Relaxed surfaces of KSr3Ta4O12 (P-6m2)

Miller indices refer to the conventional cell with roughly a = 5.8 Å, c = 9.7 Å. A slab's termination, or an adsorbate's site, needn't be the most stable one. Unless it was free, the lattice is the bulk crystal's, which may come from another functional.

A (11-21) slab (4 K, 48 O, 12 Sr and 16 Ta atoms, net moment 1.3 μB), relaxed in r2SCAN with the first 29 atoms held:
80
Lattice="10.0951 0 0 5.0476 9.8697 0 0 0 26.6176" pbc="T T F"
O 7.563 6.31 11.241
O 10.111 1.413 11.267
O 12.611 6.302 11.267
Ta 8.413 2.409 11.575
O 5.905 8.587 11.93
O 6.826 3.644 11.956
Sr 11.778 3.644 11.956
O 10.952 8.571 11.983
Ta 8.413 4.879 12.338
O 2.516 0.986 12.646
O 10.111 5.876 12.646
O 7.563 0.978 12.672
Sr 5.048 6.266 12.767
Ta 11.778 6.958 12.981
O 9.206 3.238 13.269
K 8.413 8.149 13.349
O 13.428 8.149 13.349
O 4.158 3.189 13.428
Ta 11.778 9.34 13.717
Sr 10.095 0.161 13.93
O 12.611 5.45 14.025
O 5.063 0.552 14.051
O 7.563 5.441 14.051
Ta 3.365 1.549 14.359
O 1.779 2.784 14.741
Sr 6.73 2.784 14.741
O 10.952 7.727 14.714
O 5.905 7.71 14.767
Ta 3.365 4.019 15.122
O 7.759 1.462 7.222
O 4.67 1.809 7.4
K 8.217 9.449 7.472
O 4.329 4.74 8.239
Ta 6.32 1.322 8.356
Sr 9.781 1.746 8.538
O 12.355 7.058 8.582
Ta 3.648 2.973 8.716
O 7.764 7.085 8.657
O 10.85 9.557 8.995
O 5.867 9.486 9.177
Sr 6.811 4.752 9.396
Ta 3.263 5.901 9.48
O 5.382 2.654 9.59
O 2.267 4.204 9.563
O 7.686 1.675 9.84
O 2.766 1.711 9.881
Sr 10.068 7.363 9.877
O 5.016 6.572 10.107
Ta 6.711 7.788 10.102
O 9.147 4.024 10.523
O 8.341 8.969 10.637
K 13.405 9.004 10.566
Ta 1.675 0.284 10.928
Sr 4.949 0.98 11.394
Sr 10.11 4.668 15.147
O 2.286 0.181 15.313
O 7.703 0.331 15.27
O 5.123 4.961 15.524
Ta 6.748 6.168 15.731
O 8.155 7.494 16.086
O 4.088 2.404 16.184
O 9.148 2.676 16.153
K 13.401 7.336 16.399
Ta 6.649 8.761 16.703
O 15.098 9.801 16.687
O 12.42 4.558 16.835
O 7.613 4.831 16.864
Sr 10.067 8.798 17.033
Ta 8.225 0.827 17.121
Sr 1.494 1.966 17.216
O 6.924 2.258 17.32
O 5.89 7.055 17.315
Sr 5.294 3.868 17.905
O 12.315 9.384 17.875
Ta 8.75 3.562 17.965
O 11.079 6.892 18.007
O 7.659 9.599 17.957
Ta 11.238 5.146 18.288
O 9.254 1.806 18.573
O 9.74 4.526 19.306

A (11-21) slab (4 K, 48 O, 12 Sr and 16 Ta atoms, net moment 2 μB), relaxed in r2SCAN with the first 34 atoms held:
80
Lattice="10.0951 0 0 5.0476 9.8697 0 0 0 27.9832" pbc="T T F"
O 9.206 3.238 11.85
K 8.413 8.149 11.93
O 13.428 8.149 11.93
O 4.158 3.189 12.009
Ta 11.778 9.34 12.298
Sr 10.095 0.161 12.512
O 5.063 0.552 12.632
O 7.563 5.441 12.633
O 12.611 5.45 12.606
Ta 3.365 1.549 12.94
O 1.779 2.784 13.322
Sr 6.73 2.784 13.322
O 5.905 7.71 13.349
O 10.952 7.727 13.296
Ta 3.365 4.019 13.704
O 2.516 0.118 14.038
O 7.563 0.126 14.011
O 5.063 5.015 14.012
Sr 10.095 5.406 14.132
Ta 6.73 6.098 14.346
O 4.158 2.378 14.635
O 8.381 7.288 14.714
K 13.46 7.288 14.714
O 9.206 2.329 14.794
Ta 6.73 8.479 15.082
Sr 10.095 9.171 15.296
O 2.516 4.581 15.417
O 7.563 4.589 15.391
O 5.063 9.561 15.417
Ta 8.413 0.688 15.725
Sr 1.683 1.923 16.106
O 6.826 1.923 16.106
O 10.952 6.85 16.133
O 5.905 6.866 16.08
O 5.862 9.11 8.212
O 7.386 1.384 8.727
K 13.443 8.609 8.823
Sr 9.995 7.097 8.889
Ta 6.565 7.402 8.865
O 5.072 6.43 9.061
O 8.262 8.962 9.177
O 9.277 3.848 9.396
Ta 1.818 0.352 9.458
O 7.879 6.278 9.763
O 12.125 6.264 9.783
Sr 5.234 1.48 10.018
Ta 8.454 2.148 9.979
O 10.18 1.205 10.054
O 6.93 3.48 10.62
O 10.908 8.659 10.567
Sr 11.523 3.674 10.803
Ta 8.398 4.779 11.017
O 2.569 1.001 11.147
O 7.688 1.009 11.404
O 10.036 5.804 11.433
Sr 4.882 6.148 11.471
Ta 11.76 6.94 11.536
Ta 8.448 3.358 16.592
O 10.089 4.275 16.608
O 7.727 9.252 16.619
O 12.676 9.148 16.804
Sr 5.154 4.388 16.941
Ta 11.749 5.294 17.206
O 9.128 1.595 17.335
O 4.167 1.976 17.357
O 13.386 6.448 17.547
Ta 11.659 7.666 17.901
O 10.089 8.943 17.939
Sr 4.971 8.264 17.987
O 7.431 3.781 18.072
O 2.184 3.715 18.269
O 1.893 0.962 18.526
Sr 6.428 1.322 18.511
Ta 8.226 9.401 18.506
O 10.886 6.185 18.867
Ta 3.432 2.437 18.979
O 7.27 8.011 19.184
O 4.829 3.517 19.429
K 8.469 5.673 19.613
O 4.079 0.752 19.819

A (10-11) slab (3 K, 36 O, 9 Sr and 12 Ta atoms, net moment 0.8 μB), relaxed in r2SCAN with the first 20 atoms held:
60
Lattice="5.8284 0 0 2.9142 10.6956 0 0 0 28.2798" pbc="T T F"
O 1.374 1.355 12.23
O 4.455 1.355 12.23
Ta 2.914 10.537 12.319
O 5.828 3.841 12.534
O 4.385 9.216 12.576
O 7.272 9.216 12.576
Sr 2.914 4.195 12.741
Ta 5.828 7.824 12.776
O 4.399 6.336 12.915
O 7.258 6.336 12.915
Ta 5.828 2.12 13.54
O 5.828 0.232 14.328
Sr 2.914 0.187 14.413
Sr 2.914 7.668 14.601
O 1.471 2.639 14.78
O 4.358 2.639 14.78
O 5.828 8.037 14.78
O 2.914 5.122 15.183
K 5.828 5.137 15.155
Ta 2.914 3.245 16.05
O 1.394 0.763 7.675
O 4.435 0.763 7.675
Ta 2.914 1.873 8.014
O 1.652 3.484 8.096
O 4.177 3.484 8.096
O 2.914 6.246 8.146
Sr 5.828 7.105 8.273
Ta 2.914 10.116 8.4
O 4.32 8.91 8.524
O 7.337 8.91 8.524
Ta 2.914 4.674 9.001
O 2.914 1.765 9.814
Sr 5.828 2.661 9.943
O 2.914 10.606 10.226
O 1.519 4.882 10.414
O 4.309 4.882 10.414
Sr 5.828 10.095 10.356
K 2.914 7.539 10.681
O 5.828 7.467 10.697
Ta 5.828 5.611 11.6
Sr 5.828 1.17 16.662
Ta 5.828 8.245 16.805
O 4.385 9.769 16.771
O 7.272 9.769 16.771
O 4.312 6.941 16.949
O 7.344 6.941 16.949
O 2.914 1.455 17.019
O 1.515 4.014 17.343
O 4.314 4.014 17.343
Ta 2.914 5.529 17.272
Ta 5.828 10.412 18.084
Sr 2.914 8.455 18.665
O 5.828 8.473 18.827
Sr 5.828 5.111 18.907
O 2.914 5.818 19.159
O 1.498 0.255 19.483
O 4.33 0.255 19.483
K 2.914 3.037 19.706
Ta 5.828 1.225 19.996
O 5.828 3.057 20.231

A (11-20) slab (4 K, 48 O, 12 Sr and 16 Ta atoms, net moment 4.1 μB), relaxed in r2SCAN with the first 32 atoms held:
80
Lattice="9.4297 0 0 0 10.0951 0 0 0 27.2444" pbc="T T F"
K 0 1.683 12.165
Ta 3.422 1.683 12.165
Ta 6.008 1.683 12.165
O 4.715 3.269 12.165
Sr 1.97 5.048 12.165
Sr 7.46 5.048 12.165
O 0 6.762 12.165
Ta 1.246 8.413 12.165
Sr 4.715 8.413 12.165
Ta 8.183 8.413 12.165
O 2.379 10.079 12.165
O 7.051 10.079 12.165
O 4.715 0.889 13.539
O 2.379 2.532 13.636
O 7.051 2.532 13.636
O 0 4.19 13.65
O 2.379 7.579 13.608
O 7.051 7.579 13.608
O 0 9.238 13.594
O 4.715 5.937 13.705
Sr 1.97 0 15.079
Sr 7.46 0 15.079
O 0 1.715 15.079
Ta 1.246 3.365 15.079
Sr 4.715 3.365 15.079
Ta 8.183 3.365 15.079
O 2.379 5.032 15.079
O 7.051 5.032 15.079
K 0 6.73 15.079
Ta 3.422 6.73 15.079
Ta 6.008 6.73 15.079
O 4.715 8.317 15.079
K 9.222 6.492 7.314
O 0.088 4.005 7.834
O 1.987 7.859 8.11
O 4.559 5.933 8.231
O 2.696 2.324 8.28
O 7.159 5.143 8.906
Ta 8.143 3.462 9.145
Ta 3.061 6.846 9.149
Ta 1.382 3.272 9.163
Sr 2.17 0.09 9.291
O 0.089 1.736 9.273
Ta 6.001 6.675 9.376
Sr 7.56 0.103 9.481
Sr 4.672 3.533 9.536
O 2.348 5.04 9.479
O 4.577 8.105 9.505
O 6.999 2.552 10.625
O 9.302 4.044 10.609
O 7.084 7.798 10.599
O 4.664 0.921 10.727
O 0.083 9.265 10.732
O 5.39 5.753 10.85
O 2.333 2.695 10.875
O 2.516 7.382 10.928
O 6.913 2.335 16.317
O 4.039 0.705 16.395
O 7.097 7.742 16.369
O 9.347 4.217 16.513
O 4.766 5.968 16.517
O 2.346 2.75 16.646
O 2.431 7.6 16.62
O 0.128 9.092 16.635
O 4.853 3.058 17.74
Sr 4.758 8.581 17.708
Sr 1.869 5.151 17.764
O 7.082 10.088 17.765
Ta 3.428 1.627 17.868
Sr 7.26 5.138 17.954
O 9.341 6.784 17.971
Ta 6.369 1.798 18.095
Ta 8.048 8.32 18.082
Ta 1.287 8.509 18.099
O 2.27 0.095 18.338
O 4.87 0.885 19.014
O 6.734 7.371 18.964
O 7.443 2.811 19.134
O 9.341 9.052 19.41
K 0.208 1.445 19.931

A (10-10) slab (3 K, 36 O, 9 Sr and 12 Ta atoms, net moment 2.8 μB), relaxed in r2SCAN with the first 24 atoms held:
60
Lattice="5.8284 0 0 0 9.4297 0 0 0 30.7186" pbc="T T F"
Sr 2.914 1.97 12.843
O 0 2.379 12.828
O 0 7.051 12.828
Sr 2.914 7.46 12.843
O 1.374 4.715 13.733
O 4.455 4.715 13.733
K 0 0 14.526
Ta 0 3.422 14.526
Ta 0 6.008 14.526
O 2.914 0 14.558
O 1.471 2.379 15.375
O 4.358 2.379 15.375
O 1.471 7.051 15.375
O 4.358 7.051 15.375
O 0 4.715 16.112
Ta 2.914 1.246 16.209
Sr 2.914 4.715 16.209
Ta 2.914 8.183 16.209
O 1.485 0 17.034
O 4.344 0 17.034
Sr 0 1.97 17.891
O 2.914 2.379 17.875
O 2.914 7.051 17.875
Sr 0 7.46 17.891
O 2.914 2.127 7.883
Sr 0 2.743 8.122
O 1.542 4.518 8.865
O 4.287 4.518 8.865
K 2.914 9.288 9.282
Ta 2.914 3.18 9.386
O 0 0.039 9.513
Ta 2.914 5.922 9.713
O 1.47 2.295 10.413
O 4.359 2.295 10.413
O 1.505 7.013 10.362
O 4.324 7.013 10.362
O 2.914 4.592 11.087
Ta 0 8.153 11.087
Ta 0 1.177 11.185
Sr 0 4.681 11.29
O 1.418 9.365 11.992
O 4.41 9.365 11.992
O 1.486 4.596 18.78
O 4.342 4.596 18.78
Ta 2.914 5.896 19.494
Ta 2.914 3.418 19.647
K 2.914 9.421 19.623
O 0 9.405 19.717
O 1.402 6.979 20.272
O 4.426 6.979 20.272
O 1.385 2.397 20.592
O 4.443 2.397 20.592
Sr 0 4.693 20.889
Ta 0 1.241 21.184
O 2.914 4.818 21.225
Ta 0 7.907 21.379
O 1.344 9.165 21.997
O 4.485 9.165 21.997
Sr 2.914 7.294 22.543
O 0 6.587 22.678
